Relaxed structures from a DFT study of an O vacancy near the interface of amorphous SiO2 on amorphous InGaZnO4

They can include metastable forms and reference structures, such as a clean host or a free molecule. Learned potentials proposed many of the starting structures, and made any amorphous part.

A reaction's end (Ga20H2In20O149Si35Zn20, charge +2), relaxed in r2SCAN:
246
Lattice="11 0 0 0 11 0 0 0 26.3236" pbc="T T T"
Si 9.305 10.019 0.138
O 7.612 9.907 0.184
O 4.59 3.686 0.323
O 6.749 1.873 0.378
O 9.734 0.5 0.461
O 1.475 7.517 0.539
Zn 8.833 2.111 0.631
Zn 0.403 5.788 0.612
O 2.215 0.03 0.662
Ga 6.311 0.144 0.737
In 5.271 5.711 0.819
O 9.499 6.023 0.986
O 6.559 7.381 1.105
O 9.921 8.968 1.253
H 4.266 2.052 1.355
H 4.163 1.313 1.453
In 8.489 7.492 1.935
Ga 0.753 8.562 2.03
O 0.929 4.602 2.114
O 8.916 3.227 2.2
In 1.9 0.996 2.397
O 6.03 10.722 2.489
O 4.365 5.399 2.683
Zn 4.633 9.327 2.796
Ga 10.554 3.591 2.88
Zn 2.672 4.354 2.947
O 2.653 8.405 2.852
O 0.733 10.187 3.112
O 0.281 1.938 3.229
O 5.931 2.798 3.172
O 10.843 7.376 3.188
O 3.497 10.878 3.42
Zn 7.801 2.435 3.518
O 2.963 2.537 3.551
O 8.061 8.48 3.722
Ga 5.603 4.494 3.799
Zn 3.616 6.972 3.809
Zn 7.369 10.249 3.897
O 7.045 5.615 3.974
In 5.041 1.156 4.074
Zn 0.553 5.9 4.249
Ga 2.207 9.76 4.184
O 8.514 0.776 4.272
O 5.072 8.158 4.334
O 10.279 4.415 4.568
O 2.431 5.634 4.583
In 10.591 0.586 4.694
In 9.841 8.197 4.846
Zn 6.781 7.346 4.977
Ga 2.549 2.144 5.336
O 6.125 10.814 5.311
O 1.698 0.518 5.403
O 4.777 4.548 5.456
In 8.334 4.873 5.492
O 7.246 3.077 5.568
O 2.601 8.944 5.738
O 10.602 9.797 5.795
O 8.611 6.9 5.93
O 4.269 1.854 5.952
Zn 5.007 9.269 6.048
O 0.215 6.929 6.051
Ga 3.142 4.944 6.265
In 7.914 1.215 6.421
O 10.087 1.795 6.363
O 1.841 3.521 6.366
Zn 10.845 3.575 6.451
Ga 1.765 7.63 6.702
Ga 5.61 3.48 6.775
O 6.23 7.903 6.974
O 9.455 4.724 7.333
O 2.944 6.399 7.324
In 1.982 10.502 7.301
Ga 9.971 6.578 7.508
O 8.174 10.449 7.457
O 6.639 4.881 7.627
O 4.192 10.112 7.61
Ga 4.508 0.922 7.746
O 6.123 1.804 7.651
Zn 10.036 9.824 7.692
O 3.995 3.933 7.912
Ga 7.523 8.8 7.943
O 2.732 1.288 8.163
O 9.237 8.096 8.29
O 1.529 8.636 8.258
Zn 5.711 6.569 8.422
Zn 10.331 1.633 8.457
O 8.472 2.197 8.489
Ga 2.378 3.048 8.474
O 0.314 10.988 8.507
Ga 7.943 4 8.669
O 0.385 6.132 8.734
O 0.531 3.236 8.774
In 2.285 6.922 9.442
Ga 6.793 1.457 9.462
O 4.329 7.594 9.461
O 6.842 9.077 9.64
O 5.004 0.684 9.71
Ga 10.765 4.682 9.671
In 4.751 9.567 9.825
O 6.602 3.294 9.947
Zn 4.819 4.077 9.897
O 8.935 4.934 9.935
Zn 0.898 9.66 10.07
O 3.112 3.018 10.255
O 6.273 6.096 10.423
O 3.472 5.532 10.596
O 2.822 10.116 10.764
O 7.638 0.684 10.885
O 10.284 10.361 10.885
In 3.113 1.121 11.028
In 8.342 9.633 10.985
O 1.375 7.99 11.089
Ga 7.917 5.851 11.248
O 0.531 4.99 11.32
Ga 4.772 6.706 11.344
O 9.736 2.523 11.416
Zn 2.338 4.242 11.556
O 8.935 7.325 11.676
Ga 10.553 0.917 11.88
In 7.715 2.623 11.882
O 1.25 1.636 11.985
O 4.769 8.505 12.007
O 5.667 2.513 12.351
In 0.13 6.923 12.371
Zn 10.541 3.852 12.598
O 7.584 4.635 12.591
In 2.691 8.936 12.752
O 7.587 9.491 12.913
O 3.572 1.11 13.091
O 4.564 5.726 13.073
O 2.184 6.878 13.385
O 9.903 0.071 13.451
Si 5.084 1.538 13.548
O 2.448 4.181 13.479
Ga 5.757 9.198 13.526
O 10.197 5.513 13.621
Zn 8.508 7.888 13.589
O 5.915 0.143 13.652
O 10.405 8.407 13.711
O 1.359 10.187 13.737
Zn 7.889 0.194 13.908
In 5.942 4.222 13.921
Si 3.111 5.639 13.9
In 1.881 2.055 14.028
O 8.198 2.117 14.046
O 10.837 2.713 14.129
Si 10.835 9.903 14.16
O 6.588 7.707 14.367
O 4.073 9.226 14.48
O 5.079 2.534 14.793
Si 9.461 2.582 14.989
Si 9.747 5.482 15.177
O 8.634 6.673 15.389
O 9.088 4.06 15.549
O 3.435 5.682 15.48
O 6.361 5.279 15.566
Si 6.976 6.726 15.614
O 10.413 10.052 15.735
O 2.05 2.042 16.011
O 0.045 5.741 16.084
Si 4.053 9.7 16.053
O 9.75 1.587 16.224
O 5.403 10.567 16.257
O 7.919 10.81 16.363
O 2.755 10.549 16.465
Si 9.527 0.045 16.647
O 4.373 3.758 17.045
Si 3.59 5.146 17.007
O 6.641 7.429 17.024
O 4.194 8.451 17.048
Si 2.468 1.01 17.147
Si 6.538 0.203 17.188
O 6.318 1.798 17.329
O 2.083 4.995 17.61
Si 0.587 5.607 17.587
Si 5.247 7.525 17.848
Si 4.975 2.542 17.889
O 3.803 1.429 17.989
O 4.451 6.131 17.973
O 0.603 7.125 18.174
O 9.883 10.825 18.196
O 1.294 0.874 18.256
O 10.581 4.679 18.471
O 6.572 10.559 18.675
Si 10.914 0.747 19.056
O 10.142 2.158 19.254
O 5.722 8.135 19.283
O 5.409 3.118 19.353
O 2.635 8.325 19.483
Si 1.234 7.516 19.594
Si 10.384 3.672 19.716
Si 5.932 9.656 19.846
O 1.559 6.128 20.342
O 4.426 10.112 20.275
O 0.201 0.083 20.5
O 3.193 3.972 20.477
O 0.232 8.434 20.476
O 0.706 3.65 20.636
Si 4.793 3.888 20.609
O 9.184 4.176 20.71
O 5.286 5.429 20.762
Si 3.38 8.988 20.765
Si 1.857 4.696 20.97
O 6.797 9.743 21.204
Si 0.63 9.768 21.322
O 4.123 7.793 21.606
O 2.226 9.706 21.651
Si 5.093 6.54 21.915
O 5.135 3.075 21.967
Si 8.921 3.944 22.28
O 6.593 6.992 22.279
O 7.718 2.908 22.503
O 1.909 4.989 22.567
O 10.89 9.791 22.748
Si 6.793 10.312 22.737
O 6.124 0.791 22.783
Si 6.243 2.384 22.908
O 9.008 7.966 22.885
O 10.274 3.435 23.035
O 8.542 5.343 23.081
O 8.364 10.522 23.126
O 4.422 5.783 23.224
Si 7.891 6.856 23.191
Si 9.498 9.422 23.442
Si 2.957 5.33 23.715
O 6.076 9.327 23.787
O 5.907 2.836 24.429
O 3.113 3.812 24.426
Si 10.625 3.517 24.611
Si 2.454 2.425 24.723
O 2.366 6.473 24.692
O 3.196 1.037 24.832
O 7.524 6.9 24.785
O 0.888 2.451 24.895
O 9.742 9.373 25.039
O 10.963 4.998 25.164
O 2.742 9.217 25.183
O 9.25 3.172 25.398
In 8.669 5.273 25.616
In 6.176 8.432 25.604
Si 2.694 7.673 25.75
Si 3.239 10.637 25.831
Si 5.987 3.173 26
O 4.235 7.349 26.224
O 6.878 4.516 26.31
O 4.806 10.382 26.253

A reaction's end (Ga20H2In20O149Si35Zn20, charge +2), relaxed in HSE06:
246
Lattice="11 0 0 0 11 0 0 0 26.3236" pbc="T T T"
Si 9.4 10.062 0.017
O 9.917 0.558 0.084
O 6.514 4.481 0.105
O 4.522 2.759 0.244
O 7.728 9.971 0.194
O 6.923 1.806 0.375
Zn 8.948 2.094 0.547
H 2.158 2.59 0.552
Zn 0.332 5.854 0.559
O 1.5 7.56 0.558
Ga 6.372 0.117 0.769
O 2.38 10.766 0.861
In 5.369 5.987 0.975
O 9.408 6.085 1.022
O 6.669 7.554 1.075
O 10.035 9.132 1.215
In 8.619 7.7 1.9
Ga 0.863 8.674 2.025
O 8.97 3.191 2.126
O 0.876 4.74 2.159
In 1.962 1.071 2.333
O 6.04 10.755 2.511
O 4.365 5.368 2.629
Zn 4.588 9.409 2.809
Ga 10.566 3.615 2.862
Zn 2.625 4.391 2.945
O 2.68 8.482 2.895
O 5.939 2.803 3.15
O 10.853 7.497 3.148
O 0.764 10.275 3.127
O 0.326 1.977 3.194
Zn 7.816 2.46 3.455
O 2.98 2.588 3.527
O 3.519 10.968 3.479
O 8.098 8.545 3.706
Ga 5.581 4.476 3.806
Zn 3.591 7.041 3.874
Zn 7.388 10.297 3.917
O 7.001 5.612 3.965
In 5.085 1.187 4.103
Zn 0.534 5.951 4.143
Ga 2.205 9.875 4.229
O 8.537 0.831 4.252
O 5.088 8.188 4.32
O 10.256 4.452 4.531
O 2.422 5.679 4.561
In 10.613 0.635 4.665
In 9.859 8.231 4.843
Zn 6.8 7.371 4.935
Ga 2.57 2.168 5.31
O 6.153 10.85 5.328
O 1.703 0.553 5.425
O 4.746 4.559 5.447
In 8.329 4.9 5.463
O 7.236 3.112 5.553
O 2.586 8.977 5.74
O 10.59 9.847 5.758
O 4.28 1.887 5.944
O 8.608 6.92 5.865
O 0.215 6.959 6.025
Zn 5.04 9.296 6.056
O 10.095 1.834 6.334
O 1.838 3.545 6.316
Ga 3.114 4.965 6.255
In 7.936 1.271 6.414
Zn 10.847 3.619 6.409
Ga 1.752 7.662 6.7
Ga 5.597 3.511 6.774
O 6.258 7.945 6.981
O 9.451 4.766 7.297
O 2.924 6.421 7.307
In 1.995 10.528 7.32
O 8.184 10.504 7.446
Ga 9.979 6.601 7.48
O 6.121 1.84 7.644
O 6.625 4.9 7.629
O 4.196 10.142 7.603
Ga 4.517 0.946 7.743
Zn 10.044 9.869 7.655
O 3.973 3.954 7.906
Ga 7.54 8.858 7.939
O 2.744 1.316 8.137
O 9.246 8.128 8.226
O 1.538 8.662 8.26
Zn 10.346 1.672 8.432
Zn 5.737 6.617 8.428
O 0.319 0.014 8.499
O 8.476 2.234 8.462
Ga 2.385 3.059 8.487
Ga 7.935 4.024 8.656
O 0.388 6.167 8.721
O 0.545 3.277 8.758
In 2.296 6.954 9.435
Ga 6.787 1.494 9.45
O 4.332 7.626 9.463
O 6.859 9.123 9.637
O 5.011 0.697 9.697
Ga 10.773 4.719 9.657
In 4.755 9.591 9.822
O 6.605 3.32 9.938
Zn 4.814 4.083 9.886
O 8.942 4.945 9.912
Zn 0.901 9.67 10.09
O 3.114 3.014 10.263
O 6.289 6.137 10.423
O 3.483 5.553 10.576
O 2.843 10.136 10.774
O 7.648 0.724 10.855
O 10.282 10.384 10.887
In 8.334 9.702 10.99
In 3.125 1.131 11.065
O 1.39 7.99 11.099
Ga 7.93 5.853 11.238
O 0.53 5.001 11.311
Ga 4.781 6.717 11.342
O 9.753 2.519 11.442
Zn 2.345 4.273 11.543
O 8.962 7.3 11.686
Ga 10.573 0.921 11.911
In 7.737 2.621 11.888
O 1.271 1.624 12.017
O 4.767 8.504 12.024
O 5.699 2.499 12.339
In 0.134 6.924 12.376
Zn 10.557 3.856 12.613
O 7.591 4.629 12.569
In 2.704 8.917 12.772
O 7.589 9.502 12.899
O 3.597 1.147 13.108
O 4.578 5.715 13.06
O 2.208 6.867 13.385
O 9.919 0.055 13.46
Si 5.118 1.548 13.549
O 2.465 4.181 13.465
Ga 5.766 9.198 13.539
O 10.239 5.51 13.646
Zn 8.519 7.893 13.575
O 5.926 0.142 13.661
O 10.414 8.399 13.711
O 1.369 10.151 13.743
In 5.973 4.237 13.914
Si 3.134 5.63 13.898
Zn 7.897 0.187 13.954
In 1.907 2.084 14.045
O 8.231 2.111 14.042
O 10.86 2.705 14.14
Si 10.846 9.888 14.169
O 6.632 7.732 14.388
O 4.09 9.214 14.499
O 5.142 2.554 14.78
Si 9.484 2.572 14.995
Si 9.777 5.475 15.198
O 8.664 6.664 15.397
O 6.386 5.297 15.544
O 3.463 5.647 15.472
O 9.116 4.05 15.552
Si 7.014 6.732 15.623
O 10.401 10.034 15.735
O 2.072 1.998 16.014
O 0.061 5.73 16.119
Si 4.069 9.682 16.073
O 9.758 1.567 16.222
O 5.405 10.57 16.261
O 7.915 10.813 16.377
O 2.767 10.513 16.494
Si 9.526 0.03 16.653
O 4.396 3.725 17.048
Si 3.622 5.115 17.001
O 6.674 7.418 17.036
O 4.234 8.437 17.067
Si 6.532 0.185 17.213
Si 2.469 0.976 17.164
O 6.311 1.773 17.389
O 2.121 4.969 17.601
Si 0.616 5.544 17.613
Si 4.962 2.519 17.93
Si 5.278 7.494 17.855
O 3.791 1.408 18.012
O 4.489 6.1 17.951
O 9.882 10.792 18.194
O 1.283 0.843 18.253
O 0.61 7.021 18.273
O 10.638 4.57 18.458
O 6.547 10.505 18.677
Si 10.912 0.705 19.064
O 10.132 2.103 19.273
O 5.741 8.076 19.3
O 5.359 3.104 19.395
O 2.63 8.198 19.552
Si 10.387 3.615 19.729
Si 1.221 7.412 19.698
Si 5.926 9.597 19.853
O 4.42 10.017 20.301
O 0.196 0.031 20.495
O 3.131 3.937 20.504
O 1.485 6.064 20.54
O 0.218 8.389 20.503
O 9.161 4.17 20.649
O 0.66 3.581 20.708
Si 4.721 3.849 20.655
O 5.215 5.384 20.838
Si 3.363 8.914 20.81
Si 1.81 4.603 21.108
O 6.82 9.723 21.186
Si 0.627 9.728 21.324
O 4.053 7.733 21.697
O 2.214 9.676 21.655
O 5.066 3.025 22.003
Si 5 6.471 22.006
Si 8.853 3.944 22.21
O 6.479 6.996 22.336
O 7.675 2.868 22.361
O 1.925 4.781 22.715
O 10.873 9.729 22.739
Si 6.812 10.302 22.705
O 6.13 0.764 22.764
Si 6.238 2.354 22.859
O 8.927 7.919 22.855
O 10.165 3.473 23.032
O 8.409 5.319 22.979
O 8.377 10.493 23.117
Si 7.813 6.811 23.169
O 4.364 5.698 23.314
Si 9.476 9.351 23.395
O 6.09 9.335 23.759
Si 2.914 5.236 23.878
O 6.024 2.827 24.405
Si 10.435 3.56 24.62
O 2.321 6.514 24.7
O 7.457 6.844 24.781
O 3.028 3.932 24.869
O 9.723 9.242 24.991
O 3.193 1.062 25.084
O 0.506 2.43 25.097
O 10.765 5.038 25.189
O 2.808 9.228 25.175
H 0.12 1.565 25.325
O 8.961 3.3 25.338
In 6.203 8.506 25.559
Si 3.122 2.568 25.726
In 8.48 5.287 25.741
Si 2.699 7.695 25.743
Si 3.309 10.62 25.886
Si 6.024 2.975 25.989
O 4.248 7.364 26.227
O 4.906 10.329 26.269

A reaction's end (Ga20H2In20O149Si35Zn20, charge +2), relaxed in HSE06:
246
Lattice="11 0 0 0 11 0 0 0 26.3236" pbc="T T T"
O 6.33 4.455 0.015
O 4.23 7.52 0.015
O 7.602 9.951 0.139
Si 9.279 10.034 0.092
O 9.682 0.524 0.396
O 6.654 1.875 0.418
Zn 8.733 2.118 0.606
O 1.458 7.596 0.572
Ga 6.253 0.118 0.722
Zn 0.287 5.903 0.715
O 2.515 0.037 0.788
H 0.202 1.417 0.829
H 0.673 2.023 0.865
In 5.316 6.005 0.955
O 9.32 5.971 1.076
O 6.638 7.537 1.051
O 9.909 9.024 1.23
In 8.521 7.59 1.944
Ga 0.754 8.632 2.054
O 8.885 3.131 2.241
O 0.806 4.686 2.224
In 1.869 1.046 2.392
O 5.923 10.714 2.459
O 4.3 5.362 2.61
Zn 4.482 9.385 2.807
Ga 10.483 3.571 2.946
O 2.567 8.458 2.917
Zn 2.575 4.365 2.964
O 0.689 10.272 3.087
O 5.854 2.789 3.16
O 10.771 7.444 3.168
O 0.345 2.025 3.457
O 2.961 2.558 3.525
O 3.42 10.926 3.505
Zn 7.718 2.43 3.552
O 8.012 8.517 3.723
Ga 5.508 4.473 3.793
Zn 3.51 7.019 3.873
Zn 7.271 10.272 3.889
O 6.929 5.606 3.973
In 4.969 1.18 4.091
Zn 0.463 5.914 4.195
O 8.448 0.77 4.298
O 5.005 8.163 4.308
Ga 2.101 9.845 4.253
O 10.16 4.454 4.586
O 2.357 5.65 4.573
In 10.515 0.603 4.732
Zn 6.71 7.361 4.949
In 9.764 8.199 4.858
Ga 2.458 2.143 5.297
O 6.032 10.828 5.298
O 4.678 4.543 5.441
O 1.634 0.505 5.455
In 8.23 4.893 5.496
O 7.167 3.084 5.559
O 2.536 8.936 5.746
O 10.579 9.786 5.757
O 8.522 6.909 5.902
O 4.176 1.871 5.952
O 0.136 6.933 6.038
Zn 4.937 9.279 6.044
O 1.756 3.518 6.327
Ga 3.047 4.936 6.263
In 7.849 1.242 6.439
O 10.004 1.804 6.386
Zn 10.757 3.591 6.428
Ga 1.68 7.635 6.701
Ga 5.517 3.488 6.767
O 6.171 7.933 6.978
O 9.365 4.745 7.322
O 2.849 6.394 7.314
In 1.929 10.5 7.341
O 8.137 10.444 7.383
Ga 9.907 6.576 7.501
O 6.039 1.821 7.641
O 6.554 4.883 7.607
O 4.124 10.129 7.613
Ga 4.429 0.938 7.733
Zn 9.99 9.821 7.653
O 3.897 3.932 7.896
Ga 7.47 8.829 7.933
O 2.661 1.29 8.173
O 9.174 8.101 8.251
O 1.457 8.637 8.257
Zn 5.662 6.598 8.414
Zn 10.257 1.642 8.466
O 8.384 2.212 8.483
Ga 2.297 3.041 8.474
O 0.239 10.984 8.508
Ga 7.863 4.015 8.656
O 0.322 6.139 8.724
O 0.46 3.251 8.764
In 2.225 6.941 9.436
Ga 6.688 1.507 9.465
O 4.265 7.618 9.45
O 6.798 9.15 9.624
O 4.93 0.698 9.702
Ga 10.702 4.697 9.667
In 4.69 9.585 9.815
O 6.519 3.333 9.929
Zn 4.726 4.074 9.877
O 8.874 4.928 9.918
Zn 0.82 9.669 10.096
O 3.031 3.017 10.251
O 6.248 6.16 10.407
O 3.427 5.548 10.569
O 2.771 10.131 10.764
O 7.569 0.742 10.86
O 10.216 10.404 10.903
In 3.05 1.129 11.043
In 8.266 9.735 10.979
O 1.318 7.992 11.085
Ga 7.878 5.858 11.234
O 0.468 5.006 11.312
Ga 4.731 6.721 11.318
O 9.701 2.527 11.441
Zn 2.278 4.272 11.537
O 8.925 7.289 11.693
Ga 10.519 0.935 11.933
In 7.688 2.627 11.891
O 1.215 1.638 12.019
O 4.723 8.516 11.984
O 5.643 2.523 12.326
In 0.078 6.936 12.38
Zn 10.496 3.876 12.616
O 7.547 4.634 12.566
In 2.655 8.933 12.74
O 7.553 9.513 12.894
O 4.529 5.728 13.036
O 3.541 1.152 13.083
O 2.162 6.886 13.354
O 9.874 0.068 13.483
Si 5.062 1.552 13.521
O 2.42 4.196 13.457
Ga 5.726 9.209 13.492
O 5.885 0.157 13.623
Zn 8.477 7.903 13.565
O 10.234 5.522 13.681
O 10.37 8.414 13.729
O 1.328 10.164 13.721
In 5.907 4.234 13.889
Si 3.085 5.651 13.871
Zn 7.851 0.188 13.988
In 1.864 2.101 14.041
O 8.184 2.118 14.04
O 10.81 2.723 14.131
Si 10.815 9.902 14.175
O 6.563 7.721 14.334
O 4.053 9.25 14.443
O 5.073 2.548 14.76
Si 9.435 2.595 14.986
Si 9.718 5.489 15.214
O 3.406 5.695 15.444
O 8.6 6.679 15.363
O 9.044 4.065 15.54
O 6.331 5.293 15.514
Si 6.948 6.733 15.573
O 10.419 10.073 15.754
O 1.99 2.018 16.015
Si 4.045 9.709 16.016
O 9.739 1.617 16.229
O 10.944 5.733 16.207
O 5.402 10.563 16.228
O 7.916 10.856 16.289
O 2.759 10.557 16.438
Si 9.523 0.076 16.64
O 4.364 3.763 16.979
Si 3.562 5.138 16.961
O 6.613 7.421 16.982
O 4.175 8.444 16.983
Si 6.535 0.224 17.14
Si 2.442 0.995 17.144
O 6.283 1.807 17.305
O 2.064 4.92 17.545
Si 0.583 5.551 17.665
Si 5.217 7.523 17.794
Si 4.941 2.561 17.856
O 4.407 6.139 17.919
O 3.771 1.453 17.967
O 9.831 10.861 18.195
O 1.291 0.791 18.262
O 0.677 7.061 18.258
O 10.632 4.624 18.611
O 6.643 10.562 18.603
Si 10.931 0.66 19.093
O 5.717 8.159 19.201
O 5.356 3.174 19.298
O 10.265 2.098 19.415
O 2.73 8.356 19.467
Si 1.428 7.408 19.63
Si 5.984 9.665 19.76
Si 10.515 3.613 19.866
O 1.954 5.993 20.19
O 4.504 10.188 20.197
O 0.192 10.852 20.46
Si 4.941 3.914 20.646
O 0.435 8.201 20.634
O 0.872 3.644 20.722
O 5.243 5.51 20.663
Si 3.485 9.057 20.724
O 3.361 3.796 20.916
O 9.362 4.067 20.938
Si 2.029 4.67 21.084
O 6.885 9.698 21.089
Si 0.734 9.631 21.354
O 4.306 7.921 21.554
O 2.332 9.736 21.633
Si 5.184 6.605 21.844
O 5.724 3.216 21.862
O 6.738 6.881 22.191
Si 9.173 3.838 22.519
O 1.914 5.261 22.589
Si 6.919 10.257 22.615
O 6.286 0.751 22.674
O 8.091 2.69 22.829
O 0.006 9.644 22.784
Si 6.519 2.317 22.906
O 9.088 7.833 22.973
O 8.494 10.418 22.984
O 8.592 5.222 23.24
O 4.49 5.952 23.172
Si 7.939 6.745 23.219
O 10.561 3.482 23.293
Si 9.58 9.32 23.421
Si 3.053 5.435 23.695
O 6.209 9.263 23.653
O 3.339 3.92 24.225
O 5.97 2.709 24.387
O 3.078 1.063 24.772
O 2.494 6.51 24.777
O 7.443 6.805 24.789
Si 10.901 3.717 24.867
O 9.738 9.364 25.026
Si 2.908 2.656 25.126
O 2.712 9.283 25.188
O 10.917 5.279 25.255
O 1.294 2.95 25.357
In 6.183 8.513 25.509
O 9.466 3.307 25.611
In 8.548 5.222 25.683
Si 3.275 10.731 25.746
Si 2.686 7.761 25.789
Si 5.724 2.978 25.939
O 4.885 10.42 26.031
O 4.108 2.839 26.315
